Relaxed structures from a DFT study of interstitial H near the interface of monoclinic HfO2(001) on amorphous SiO2

They can include metastable forms and reference structures, such as a clean host or a free molecule. Learned potentials proposed many of the starting structures, and made any amorphous part.

A periodic cell (HHf50O178Si39, charge +1), relaxed in r2SCAN:
268
Lattice="11.4649 0 0 0.1224 11.5557 0 0 0 26.6217" pbc="T T T"
O 10.494 1.784 0.089
O 0.506 4.07 0.052
O 2.866 8.651 0.078
O 7.919 8.826 0.112
O 3.47 11.332 0.092
O 1.152 6.735 0.196
O 6.162 4.194 0.311
O 2.779 2.306 0.511
O 9.629 5.313 0.522
O 0.576 9.322 0.503
O 7.451 0.239 0.601
O 5.465 7.062 0.711
Hf 5.663 11.444 0.761
Hf 3.559 6.795 0.945
Hf 10.011 8.999 1.009
Hf 0.781 2.229 1.227
Hf 7.766 4.496 1.259
Hf 9.099 0.805 1.422
Hf 4.733 3.216 1.394
Hf 0.137 5.575 1.589
Hf 2.41 10.102 1.55
O 3.626 4.92 1.75
Hf 6.812 7.972 1.729
O 1.196 0.315 1.767
O 8.307 2.685 1.812
O 5.873 9.736 1.891
O 10.632 7.347 2.003
O 5.479 1.437 2.35
O 10.127 10.695 2.364
O 0.92 3.768 2.542
O 7.74 6.161 2.481
O 3.292 8.361 2.556
O 10.811 1.746 2.736
O 8.621 8.662 2.725
O 6.294 4.01 2.831
O 1.675 6.272 2.818
O 3.875 10.975 2.76
O 3.56 2.862 3.228
O 10.323 5.108 3.224
O 8.132 0.555 3.285
O 1.247 9.737 3.262
O 5.862 7.568 3.497
Hf 0.215 0.006 3.658
Hf 7.146 2.3 3.715
Hf 2.619 4.623 3.71
Hf 9.497 6.962 3.733
Hf 4.828 9.358 3.76
Hf 3.967 1.061 4.041
Hf 1.773 7.932 4.135
Hf 8.662 10.298 4.11
Hf 10.864 3.351 4.167
Hf 6.316 5.674 4.201
O 1.937 0.787 4.402
O 8.857 3.035 4.509
O 4.322 5.381 4.485
O 6.652 10.017 4.46
O 11.23 7.551 4.563
O 5.863 1.317 5.033
O 10.546 10.554 5.031
O 1.315 3.637 5.1
O 8.226 5.926 5.124
O 3.648 8.252 5.157
O 11.153 1.469 5.336
O 4.37 10.73 5.345
O 6.606 3.781 5.394
O 2.066 6.081 5.415
O 8.952 8.386 5.375
O 3.593 2.044 5.906
O 1.361 8.974 5.915
O 8.277 11.296 5.925
O 10.501 4.381 5.961
O 5.957 6.588 6.059
Hf 1.59 1.735 6.3
Hf 6.276 10.954 6.31
Hf 8.484 4.052 6.368
Hf 3.925 6.352 6.394
Hf 10.853 8.614 6.354
Hf 9.904 0.414 6.718
Hf 5.316 2.746 6.733
Hf 0.777 5.061 6.8
Hf 7.703 7.344 6.806
Hf 3.104 9.65 6.755
O 2.139 11.443 7.039
O 8.971 2.232 7.133
O 4.369 4.53 7.146
O 6.716 9.12 7.103
O 11.32 6.854 7.238
O 10.881 10.272 7.639
O 6.21 1.04 7.658
O 1.654 3.345 7.713
O 8.578 5.646 7.777
O 4.004 7.951 7.769
O 4.779 10.513 7.933
O 0.099 1.285 7.95
O 7.017 3.619 8.002
O 2.445 5.911 8.047
O 9.352 8.187 8.036
O 8.826 0.075 8.519
O 4.278 2.425 8.546
O 2.002 9.292 8.508
O 11.156 4.703 8.626
O 6.668 7.029 8.689
Hf 7.912 1.867 8.917
Hf 1.087 11.109 8.886
Hf 3.323 4.205 8.992
Hf 5.665 8.801 8.955
Hf 10.231 6.51 9.084
Hf 4.702 0.59 9.297
Hf 0.161 2.889 9.383
Hf 9.379 9.825 9.366
Hf 7.099 5.201 9.453
Hf 2.493 7.551 9.469
O 2.705 0.244 9.671
O 7.391 9.531 9.727
O 9.637 2.432 9.87
O 5.093 4.883 9.869
O 0.53 7.093 9.929
O 11.261 10.122 10.205
O 6.592 0.833 10.257
O 2.026 3.169 10.308
O 8.968 5.374 10.408
O 4.432 7.727 10.397
O 0.46 0.985 10.548
O 7.334 3.285 10.545
O 5.135 10.226 10.518
O 2.83 5.597 10.648
O 9.689 7.915 10.731
O 4.317 1.609 11.079
O 2.112 8.835 11.114
O 8.969 10.95 11.139
O 11.254 3.858 11.266
Hf 2.312 1.201 11.54
O 6.714 6.104 11.523
Hf 9.215 3.614 11.603
Hf 4.707 5.91 11.647
Hf 7.06 10.452 11.611
Hf 0.115 8.244 11.721
Hf 6.131 2.185 11.806
Hf 10.753 11.529 11.839
Hf 3.858 9.459 11.912
Hf 1.554 4.583 12.048
Hf 8.412 7.019 12.382
O 7.523 8.748 12.371
O 3.028 11.136 12.36
O 5.006 3.844 12.498
O 1.464 6.873 12.583
O 11.003 9.828 12.716
O 9.641 1.649 12.799
O 7.213 0.657 12.886
O 2.538 2.879 12.855
O 4.01 7.702 13.011
O 0.702 0.658 13.146
O 7.608 3.062 13.06
O 9.349 4.931 13.093
O 5.462 10.494 13.094
O 10.483 7.064 13.177
O 3.285 5.384 13.288
O 4.779 1.58 13.618
Si 3.996 3.086 13.554
Si 2.716 6.879 13.605
Si 8.253 1.694 13.656
O 0.474 4.774 13.669
Si 10.583 5.576 13.944
Si 5.036 0.03 14.253
O 1.602 9.827 14.271
O 8.071 6.925 14.36
Si 0.841 11.298 14.471
O 3.881 3.504 15.066
O 2.296 7.405 15.081
O 3.935 11.007 15.095
O 10.793 11.044 15.055
O 8.212 1.661 15.28
O 6.145 0.23 15.4
O 10.383 5.375 15.54
Si 1.597 8.799 15.541
O 8.944 9.137 15.524
O 1.538 0.423 15.715
Si 8.222 7.683 15.757
O 11.506 8.645 15.936
Si 10.338 9.787 15.986
Si 6.898 1.375 16.24
Si 2.905 11.117 16.318
O 6.007 2.731 16.428
O 6.761 7.872 16.402
Si 4.618 3.581 16.487
O 2.419 9.601 16.702
O 4.805 5.159 16.765
O 9.036 6.933 16.976
Si 10.245 5.867 17.069
O 3.549 2.979 17.53
O 0.159 6.57 17.544
O 10.215 10.328 17.491
O 3.429 0.321 17.579
O 4.568 7.712 17.649
O 7.213 0.78 17.712
Si 6.077 8.322 17.775
Si 4.205 6.146 17.907
O 6.311 9.909 17.881
O 2.625 5.966 18.078
O 10.004 4.71 18.225
Si 3.09 1.696 18.376
O 1.513 1.712 18.696
Si 1.218 6.369 18.736
Si 7.036 11.083 18.723
Si 10.069 10.589 19.06
O 6.653 7.695 19.176
O 4.959 5.664 19.256
O 10.742 0.382 19.444
O 8.473 10.683 19.393
O 1.38 7.738 19.565
O 3.985 1.738 19.707
Si 10.717 4.401 19.679
O 0.66 5.206 19.713
Si 0.387 1.481 19.84
O 10.769 9.388 19.909
O 5.965 11.386 19.898
O 11.024 2.851 19.982
Si 6.134 6.433 20.04
O 7.373 5.447 20.311
Si 0.765 8.919 20.445
O 1.838 10.145 20.433
Si 4.825 0.794 20.697
O 9.803 4.88 20.934
O 1.18 1.014 21.204
O 5.844 1.713 21.544
Si 8.329 5.021 21.538
O 5.469 6.833 21.479
O 3.683 -0.001 21.573
Si 2.198 11.253 21.573
O 5.226 4.205 21.999
O 0.607 8.438 21.997
O 7.757 3.607 22.155
Si 6.255 3.014 22.384
Si 5.02 5.714 22.559
O 8.285 6.213 22.673
O 1.696 10.602 23.005
O 3.527 5.833 23.102
Si 0.768 9.292 23.352
H 8.095 10.23 23.465
O 10.732 9.74 23.827
O 6.087 2.495 23.922
O 5.979 5.872 23.861
Si 7.389 6.605 23.973
O 7.132 8.205 24.216
O 10.195 0.658 24.292
O 11.209 2.985 24.412
O 1.703 4.659 24.369
O 8.282 10.396 24.404
O 3.556 1.441 24.59
Si 3.209 5.177 24.56
O 1.308 8.409 24.587
O 10.703 5.509 24.754
Si 9.924 10.73 24.769
Si 4.825 2.449 24.912
O 4.151 3.906 24.938
Si 0.317 4.358 25.064
Si 11.117 1.609 25.198
O 8.138 6.061 25.299
Si 7.178 9.338 25.377
O 1.147 1.063 25.646
O 3.429 6.234 25.704
O 5.929 10.239 25.695
Si 9.682 6.228 25.775
Si 2.78 1.102 25.977
O 10.126 7.743 25.994
Si 1.368 8.216 26.189
O 5.228 1.852 26.385
O 9.912 10.69 26.351

A periodic cell (HHf50O178Si39, charge +1), relaxed in r2SCAN:
268
Lattice="11.4649 0 0 0.1224 11.5557 0 0 0 26.6217" pbc="T T T"
O 10.49 1.815 0.109
O 0.499 4.09 0.062
O 2.886 8.656 0.089
O 7.926 8.799 0.083
O 3.461 11.339 0.097
O 1.178 6.739 0.208
O 6.202 4.201 0.315
O 2.778 2.313 0.514
O 9.612 5.342 0.506
O 0.605 9.324 0.532
O 7.439 0.189 0.635
O 5.46 7.035 0.737
Hf 5.633 11.443 0.803
Hf 3.551 6.796 0.962
Hf 10.035 9.027 1.016
Hf 0.779 2.232 1.231
Hf 7.793 4.481 1.29
Hf 9.11 0.775 1.411
Hf 4.754 3.225 1.398
Hf 0.15 5.585 1.6
Hf 2.418 10.106 1.558
O 3.633 4.913 1.749
Hf 6.824 7.961 1.713
O 1.205 0.32 1.78
O 8.313 2.66 1.814
O 5.885 9.715 1.893
O 10.646 7.353 2.009
O 5.495 1.446 2.359
O 10.149 10.692 2.398
O 0.93 3.773 2.549
O 7.754 6.161 2.493
O 3.304 8.365 2.567
O 10.82 1.747 2.746
O 8.629 8.667 2.72
O 3.916 10.987 2.741
O 6.309 4.007 2.84
O 1.695 6.274 2.819
O 3.579 2.865 3.233
O 10.324 5.106 3.217
O 8.148 0.547 3.292
O 1.272 9.747 3.282
O 5.885 7.57 3.503
Hf 0.226 0.012 3.67
Hf 7.166 2.289 3.718
Hf 2.633 4.62 3.714
Hf 9.506 6.968 3.731
Hf 4.848 9.352 3.761
Hf 3.982 1.064 4.048
Hf 1.787 7.935 4.144
Hf 8.678 10.295 4.118
Hf 10.877 3.352 4.169
Hf 6.33 5.677 4.207
O 1.956 0.79 4.408
O 8.871 3.037 4.512
O 4.335 5.384 4.487
O 6.665 10.021 4.465
O 11.242 7.553 4.566
O 5.878 1.315 5.04
O 10.562 10.555 5.048
O 1.329 3.637 5.105
O 8.241 5.929 5.132
O 3.664 8.251 5.163
O 11.169 1.471 5.343
O 4.381 10.73 5.343
O 6.621 3.781 5.402
O 2.078 6.081 5.418
O 8.964 8.388 5.377
O 3.61 2.047 5.913
O 1.376 8.97 5.926
O 8.29 11.297 5.934
O 10.515 4.385 5.963
O 5.97 6.588 6.066
Hf 1.605 1.737 6.306
Hf 6.289 10.956 6.313
Hf 8.498 4.054 6.372
Hf 3.938 6.354 6.397
Hf 10.865 8.616 6.358
Hf 9.918 0.415 6.726
Hf 5.333 2.749 6.739
Hf 0.789 5.063 6.804
Hf 7.716 7.345 6.81
Hf 3.12 9.652 6.758
O 2.152 11.445 7.045
O 8.986 2.234 7.139
O 4.381 4.531 7.15
O 6.727 9.12 7.106
O 11.331 6.855 7.241
O 10.896 10.272 7.649
O 6.224 1.042 7.665
O 1.668 3.348 7.719
O 8.592 5.647 7.784
O 4.018 7.952 7.774
O 4.793 10.516 7.936
O 0.113 1.286 7.957
O 7.031 3.621 8.009
O 2.458 5.914 8.049
O 9.364 8.19 8.038
O 8.841 0.079 8.527
O 2.019 9.296 8.513
O 4.293 2.428 8.553
O 11.169 4.705 8.631
O 6.683 7.032 8.695
Hf 7.926 1.869 8.922
Hf 1.102 11.111 8.893
Hf 3.336 4.207 8.994
Hf 5.679 8.804 8.958
Hf 10.245 6.512 9.087
Hf 4.716 0.593 9.302
Hf 0.174 2.89 9.389
Hf 9.393 9.827 9.371
Hf 7.114 5.203 9.458
Hf 2.508 7.554 9.472
O 2.72 0.248 9.678
O 7.404 9.535 9.731
O 9.651 2.435 9.878
O 5.107 4.886 9.871
O 0.543 7.098 9.93
O 11.275 10.125 10.212
O 6.605 0.837 10.263
O 2.041 3.171 10.315
O 8.982 5.38 10.418
O 4.446 7.73 10.402
O 5.147 10.229 10.522
O 0.474 0.989 10.556
O 7.348 3.289 10.552
O 2.843 5.6 10.648
O 9.702 7.921 10.731
O 4.331 1.609 11.088
O 2.126 8.841 11.116
O 8.981 10.953 11.144
O 11.268 3.861 11.272
Hf 2.326 1.205 11.548
O 6.728 6.107 11.526
Hf 9.229 3.618 11.611
Hf 4.721 5.914 11.648
Hf 7.073 10.456 11.616
Hf 0.128 8.251 11.721
Hf 6.145 2.19 11.812
Hf 10.764 11.534 11.843
Hf 3.87 9.463 11.916
Hf 1.57 4.585 12.049
Hf 8.425 7.022 12.383
O 7.537 8.752 12.375
O 3.039 11.139 12.369
O 5.02 3.847 12.501
O 1.476 6.877 12.581
O 11.012 9.833 12.72
O 9.652 1.653 12.807
O 7.224 0.661 12.892
O 2.553 2.884 12.866
O 4.022 7.707 13.016
O 7.62 3.067 13.068
O 9.367 4.931 13.105
O 5.473 10.5 13.098
O 0.71 0.657 13.155
O 10.495 7.069 13.174
O 3.299 5.388 13.285
O 4.787 1.587 13.632
Si 4.011 3.096 13.563
Si 2.727 6.882 13.604
Si 8.264 1.698 13.663
O 0.492 4.779 13.671
Si 10.604 5.585 13.946
Si 5.043 0.033 14.259
O 1.609 9.82 14.272
O 8.075 6.921 14.36
Si 0.845 11.29 14.475
O 3.914 3.535 15.071
O 2.305 7.397 15.082
O 3.943 11.002 15.1
O 10.798 11.033 15.06
O 8.22 1.664 15.287
O 6.152 0.232 15.407
O 10.42 5.404 15.546
Si 1.601 8.789 15.539
O 8.945 9.124 15.538
O 1.542 0.412 15.721
Si 8.217 7.671 15.761
O 11.51 8.63 15.926
Si 10.344 9.773 15.99
Si 6.907 1.373 16.247
Si 2.909 11.105 16.32
O 6.016 2.727 16.448
O 6.753 7.858 16.404
Si 4.627 3.577 16.506
O 2.422 9.589 16.702
O 4.82 5.147 16.829
O 9.015 6.91 16.984
Si 10.247 5.873 17.077
O 3.543 2.96 17.523
O 10.233 10.311 17.496
O 3.432 0.302 17.585
O 0.128 6.607 17.598
O 7.224 0.774 17.718
O 4.56 7.712 17.653
Si 6.07 8.321 17.772
Si 4.184 6.154 17.93
O 6.313 9.905 17.869
O 2.601 5.979 18.068
O 10.016 4.686 18.205
Si 3.088 1.679 18.376
O 1.511 1.695 18.696
Si 7.044 11.071 18.72
Si 1.206 6.37 18.764
Si 10.074 10.563 19.066
O 6.637 7.702 19.186
O 4.895 5.71 19.32
O 8.476 10.658 19.383
O 10.75 0.353 19.456
O 1.387 7.706 19.639
O 3.985 1.725 19.707
Si 10.723 4.371 19.659
O 0.666 5.172 19.71
Si 0.389 1.458 19.843
O 10.769 9.356 19.907
O 5.964 11.369 19.89
O 11.016 2.824 19.976
Si 6.12 6.446 20.054
O 7.348 5.436 20.291
Si 0.754 8.908 20.485
O 1.831 10.131 20.453
Si 4.827 0.774 20.691
O 9.792 4.862 20.902
O 1.192 1.009 21.206
O 5.844 1.697 21.536
Si 8.32 4.993 21.497
O 5.512 6.84 21.534
Si 2.201 11.244 21.586
O 3.813 11.535 21.571
O 5.223 4.186 21.982
O 0.578 8.466 22.043
O 7.747 3.599 22.144
Si 6.251 2.989 22.379
Si 5.016 5.678 22.561
O 8.283 6.199 22.637
O 1.717 10.611 23.025
O 3.535 5.828 23.114
Si 0.757 9.325 23.398
H 6.357 8.547 23.496
O 6.077 2.498 23.92
O 5.991 5.825 23.868
Si 7.399 6.541 23.936
O 10.765 9.787 23.919
O 6.978 8.222 24.169
O 10.137 0.683 24.328
O 11.208 2.989 24.426
O 1.7 4.67 24.384
O 8.285 10.381 24.483
O 3.551 1.443 24.6
Si 3.207 5.178 24.58
O 1.339 8.413 24.599
O 10.696 5.515 24.75
Si 9.831 10.745 24.794
Si 4.823 2.444 24.923
O 4.154 3.907 24.947
Si 0.311 4.36 25.073
Si 11.09 1.606 25.209
O 8.165 6.218 25.284
Si 7.27 9.552 25.42
O 1.132 1.073 25.66
O 3.449 6.245 25.707
O 5.891 10.248 25.717
Si 9.719 6.274 25.781
Si 2.764 1.108 25.982
O 10.195 7.773 26.005
Si 1.384 8.224 26.199
O 5.236 1.859 26.396
O 9.961 10.738 26.409

A periodic cell (HHf50O178Si39, charge -1), relaxed in r2SCAN:
268
Lattice="11.4649 0 0 0.1224 11.5557 0 0 0 26.6217" pbc="T T T"
O 10.449 1.864 0.133
O 0.605 4.108 0.092
O 2.79 8.636 0.084
O 3.419 11.333 0.075
O 8.977 7.276 0.155
O 7.913 9.311 0.177
O 6.041 4.142 0.328
O 1.23 6.735 0.271
O 7.422 0.39 0.533
O 2.763 2.307 0.522
O 9.539 4.83 0.572
O 5.513 7.067 0.637
Hf 5.691 11.39 0.647
O 0.636 9.415 0.727
Hf 3.577 6.828 0.829
Hf 10.024 8.975 0.916
Hf 0.755 2.219 1.235
Hf 7.647 4.383 1.316
Hf 9.098 0.752 1.396
Hf 4.638 3.171 1.396
Hf 6.979 7.943 1.517
Hf 2.44 10.077 1.541
Hf 0.192 5.572 1.627
O 1.219 0.333 1.798
O 3.585 4.943 1.754
O 5.89 9.684 1.823
O 8.24 2.604 1.884
O 10.712 7.323 2.01
O 5.445 1.429 2.355
O 10.112 10.645 2.376
O 7.764 6.086 2.484
O 3.305 8.313 2.548
O 0.923 3.73 2.577
O 10.788 1.722 2.748
O 8.647 8.609 2.73
O 3.912 10.94 2.772
O 6.245 3.977 2.881
O 1.638 6.232 2.907
O 3.529 2.836 3.246
O 8.103 0.486 3.269
O 10.358 5.097 3.268
O 1.317 9.752 3.336
O 5.942 7.543 3.378
Hf 0.354 11.537 3.645
Hf 7.143 2.248 3.704
Hf 2.641 4.612 3.713
Hf 9.521 6.936 3.7
Hf 4.897 9.294 3.676
Hf 3.985 1.016 4.017
Hf 1.798 7.928 4.126
Hf 8.689 10.249 4.078
Hf 10.87 3.328 4.162
Hf 6.336 5.699 4.151
O 1.949 0.775 4.416
O 8.862 3 4.522
O 4.341 5.381 4.49
O 6.681 9.972 4.461
O 11.243 7.556 4.573
O 5.865 1.269 5.042
O 10.563 10.524 5.04
O 1.321 3.619 5.123
O 8.239 5.904 5.129
O 3.681 8.22 5.143
O 11.165 1.442 5.343
O 4.396 10.688 5.333
O 6.615 3.747 5.412
O 8.967 8.36 5.386
O 2.087 6.057 5.45
O 3.611 2.028 5.914
O 1.392 8.932 5.946
O 8.295 11.283 5.916
O 10.511 4.354 5.98
O 5.977 6.611 6.03
Hf 1.61 1.719 6.282
Hf 8.489 4.034 6.348
Hf 10.873 8.597 6.339
Hf 6.294 10.934 6.277
Hf 3.951 6.343 6.374
Hf 9.915 0.392 6.696
Hf 5.33 2.726 6.715
Hf 3.14 9.632 6.719
Hf 0.792 5.039 6.787
Hf 7.725 7.326 6.783
O 2.158 11.421 7.037
O 8.989 2.214 7.141
O 6.744 9.107 7.114
O 4.394 4.521 7.153
O 11.328 6.832 7.242
O 10.9 10.261 7.643
O 6.231 1.028 7.66
O 1.675 3.337 7.725
O 8.593 5.636 7.785
O 4.028 7.943 7.767
O 4.802 10.503 7.93
O 0.122 1.275 7.951
O 7.039 3.609 8.012
O 9.372 8.176 8.043
O 2.466 5.904 8.062
O 8.842 0.06 8.521
O 2.036 9.284 8.513
O 4.298 2.414 8.552
O 11.172 4.689 8.641
O 6.675 7.01 8.687
Hf 7.934 1.854 8.902
Hf 5.689 8.791 8.936
Hf 1.111 11.092 8.864
Hf 3.341 4.194 8.979
Hf 10.253 6.497 9.07
Hf 4.73 0.579 9.278
Hf 0.183 2.873 9.37
Hf 7.12 5.187 9.436
Hf 2.515 7.543 9.447
Hf 9.401 9.815 9.35
O 2.73 0.232 9.667
O 7.415 9.512 9.735
O 9.658 2.418 9.882
O 5.114 4.874 9.874
O 0.549 7.093 9.927
O 11.279 10.106 10.205
O 6.613 0.817 10.257
O 2.041 3.155 10.31
O 8.98 5.372 10.423
O 4.445 7.715 10.399
O 0.481 0.97 10.54
O 7.354 3.276 10.543
O 5.158 10.214 10.515
O 2.846 5.58 10.653
O 9.708 7.904 10.737
O 4.34 1.601 11.074
O 2.13 8.835 11.115
O 8.987 10.942 11.139
O 11.274 3.852 11.273
Hf 2.335 1.189 11.517
O 6.731 6.103 11.535
Hf 9.236 3.614 11.596
Hf 4.726 5.907 11.635
Hf 7.081 10.439 11.602
Hf 0.137 8.245 11.709
Hf 6.152 2.177 11.791
Hf 10.77 11.522 11.823
Hf 3.872 9.453 11.899
Hf 1.573 4.574 12.037
Hf 8.44 7.011 12.363
O 7.553 8.742 12.377
O 3.057 11.135 12.367
O 5.024 3.831 12.498
O 1.483 6.876 12.582
O 11.028 9.83 12.718
O 9.661 1.639 12.805
O 2.551 2.868 12.841
O 7.23 0.652 12.886
O 4.028 7.712 13.019
O 0.72 0.658 13.132
O 7.626 3.06 13.054
O 9.38 4.916 13.111
O 5.488 10.48 13.096
O 10.508 7.059 13.171
O 3.308 5.388 13.288
Si 4.008 3.064 13.535
O 4.79 1.564 13.608
Si 8.269 1.693 13.648
Si 2.736 6.88 13.6
O 0.506 4.774 13.675
Si 10.615 5.578 13.946
Si 5.053 0.021 14.244
O 1.623 9.829 14.267
O 8.109 6.928 14.356
Si 0.861 11.299 14.453
O 3.864 3.466 15.049
O 2.314 7.408 15.081
O 3.961 10.987 15.098
O 10.819 11.055 15.057
O 8.22 1.676 15.275
O 6.152 0.248 15.398
Si 1.613 8.803 15.535
O 8.963 9.16 15.52
O 10.435 5.41 15.554
O 1.564 0.434 15.69
Si 8.246 7.7 15.742
O 11.52 8.649 15.922
Si 10.361 9.799 15.987
Si 6.9 1.401 16.229
Si 2.92 11.125 16.308
O 6.01 2.763 16.41
O 6.779 7.894 16.375
Si 4.607 3.599 16.458
O 4.748 5.193 16.682
O 2.422 9.614 16.7
O 9.057 6.962 16.971
Si 10.277 5.909 17.079
O 3.555 3.01 17.521
O 10.252 10.334 17.494
O 3.437 0.347 17.561
O 0.178 6.623 17.578
O 4.585 7.736 17.621
O 7.214 0.813 17.702
Si 6.098 8.343 17.752
Si 4.215 6.169 17.868
O 6.333 9.93 17.862
O 2.64 6.019 18.117
O 10.023 4.756 18.235
Si 3.097 1.721 18.363
O 1.518 1.747 18.67
Si 7.049 11.108 18.712
Si 1.231 6.422 18.779
O 6.678 7.703 19.137
Si 10.091 10.616 19.063
O 5.033 5.637 19.155
O 10.757 0.421 19.424
O 8.491 10.714 19.363
O 1.391 7.781 19.619
O 3.998 1.764 19.684
Si 10.721 4.444 19.699
O 0.665 5.249 19.739
Si 0.401 1.521 19.828
O 10.792 9.429 19.92
O 5.968 11.414 19.872
O 11.035 2.89 19.967
Si 6.15 6.438 19.998
O 7.39 5.471 20.304
O 1.854 10.206 20.437
Si 0.782 8.978 20.497
Si 4.85 0.834 20.684
O 9.801 4.91 20.951
O 1.209 1.078 21.182
O 5.397 6.858 21.378
O 5.873 1.773 21.491
O 3.707 0.056 21.562
Si 8.322 5.061 21.562
Si 2.221 11.314 21.582
O 5.243 4.255 21.959
O 0.632 8.535 22.048
O 7.756 3.644 22.171
Si 6.248 3.056 22.379
Si 4.974 5.766 22.499
O 8.242 6.261 22.666
O 3.457 5.824 22.99
O 1.731 10.7 23.01
Si 0.791 9.402 23.415
O 5.889 6.01 23.8
O 6.018 2.522 23.896
O 10.783 9.878 23.874
Si 7.369 6.571 24.025
O 10.141 0.787 24.307
O 1.574 4.84 24.329
O 8.299 10.491 24.41
O 11.087 3.163 24.508
Si 3.134 5.208 24.469
O 7.287 8.12 24.468
O 3.481 1.423 24.558
O 1.401 8.544 24.622
O 4.014 3.883 24.804
Si 9.831 10.833 24.752
Si 4.742 2.448 24.873
O 10.68 5.75 25.084
Si 11.039 1.729 25.224
Si 0.268 4.509 25.164
O 8.029 5.595 25.151
Si 7.298 9.551 25.294
O 3.477 6.231 25.61
O 5.902 10.298 25.578
O 1.09 1.188 25.664
Si 2.737 1.111 25.972
Si 9.358 5.928 26.013
H 11.005 8.14 25.959
Si 1.162 8.263 26.239
O 5.138 1.845 26.342
O 10.042 10.769 26.36
